Relaxed structures: Si0.1875Ge0.8125/Si0.96875Ge0.03125 on Si(001)

Each layer is strained to the substrate's lattice, and an alloy is one quasirandom cell.

A superlattice of the two layers (Ge40Si56), relaxed in r2SCAN:
96
Lattice="7.682 0 0 0 7.682 0 0 0 33.517" pbc="T T T"
Ge -0.001 3.84 0.692
Ge 3.841 3.84 0.707
Ge 3.866 7.681 0.735
Ge 7.657 7.681 0.72
Ge 1.913 0.026 2.17
Ge 1.912 3.814 2.16
Ge 5.769 3.868 2.157
Si 5.769 7.657 2.159
Si 1.907 1.926 3.589
Ge 5.772 1.895 3.556
Ge 1.909 5.756 3.589
Si 5.774 5.786 3.557
Ge 0.016 1.923 5.029
Ge 3.822 1.924 4.977
Ge 3.877 5.76 4.977
Ge 7.646 5.76 5.029
Ge 3.841 0.001 6.422
Si 7.679 0.001 6.424
Ge 3.873 3.841 6.442
Si 7.653 3.841 6.444
Ge 5.788 0.004 7.844
Ge 1.894 3.845 7.846
Si 5.788 3.837 7.846
Ge 1.892 7.678 7.843
Ge 1.913 1.916 9.304
Ge 5.77 1.947 9.273
Ge 5.77 5.735 9.273
Ge 1.913 5.766 9.303
Ge 3.855 1.918 10.737
Ge 3.847 5.763 10.736
Ge 7.669 1.918 10.752
Ge 7.677 5.762 10.751
Ge 0 3.841 12.195
Ge 3.841 3.841 12.188
Ge 3.874 7.681 12.205
Ge 7.65 7.681 12.212
Ge 1.922 0.027 13.637
Ge 1.921 3.814 13.647
Ge 5.761 3.869 13.645
Si 5.761 7.657 13.645
Ge 5.761 1.894 15.042
Si 5.761 5.787 15.044
Si 1.921 1.917 15.065
Ge 1.921 5.764 15.066
Ge 0.02 1.917 16.488
Ge 3.82 1.917 16.485
Ge 3.874 5.767 16.486
Ge 7.65 5.767 16.489
Si 3.844 0.001 17.893
Si 7.679 0.001 17.896
Si 3.848 3.842 17.886
Si 7.675 3.842 17.889
Si 5.76 0.006 19.248
Si 1.922 3.847 19.234
Si 5.76 3.836 19.247
Si 1.922 7.677 19.235
Si 1.921 1.918 20.587
Si 5.761 1.921 20.609
Si 1.921 5.765 20.596
Si 5.761 5.762 20.6
Si 0.007 1.917 21.955
Si 3.834 1.917 21.955
Si 0.003 5.765 21.955
Si 3.838 5.765 21.955
Si 0.001 0 23.32
Si 3.84 0 23.321
Si 0.025 3.841 23.3
Si 3.816 3.841 23.301
Si 1.92 0 24.68
Si 5.762 0 24.681
Si 1.92 3.841 24.679
Ge 5.762 3.841 24.68
Si 1.92 1.92 26.039
Si 1.92 5.762 26.039
Si 5.762 1.897 26.061
Si 5.762 5.785 26.061
Si 0.005 1.917 27.406
Si 3.836 1.917 27.405
Si 0.005 5.765 27.406
Si 3.836 5.765 27.405
Si 0.005 0 28.767
Si 3.836 0 28.765
Si 0.002 3.841 28.763
Si 3.839 3.841 28.761
Si 1.922 0.001 30.125
Si 1.922 3.839 30.127
Si 5.76 3.842 30.117
Si 5.76 7.68 30.116
Si 1.922 1.915 31.49
Si 5.76 1.919 31.47
Si 1.922 5.766 31.481
Si 5.76 5.762 31.479
Si 3.851 1.914 32.834
Si 7.672 1.914 32.825
Si 0.001 5.767 32.825
Si 3.84 5.767 32.834
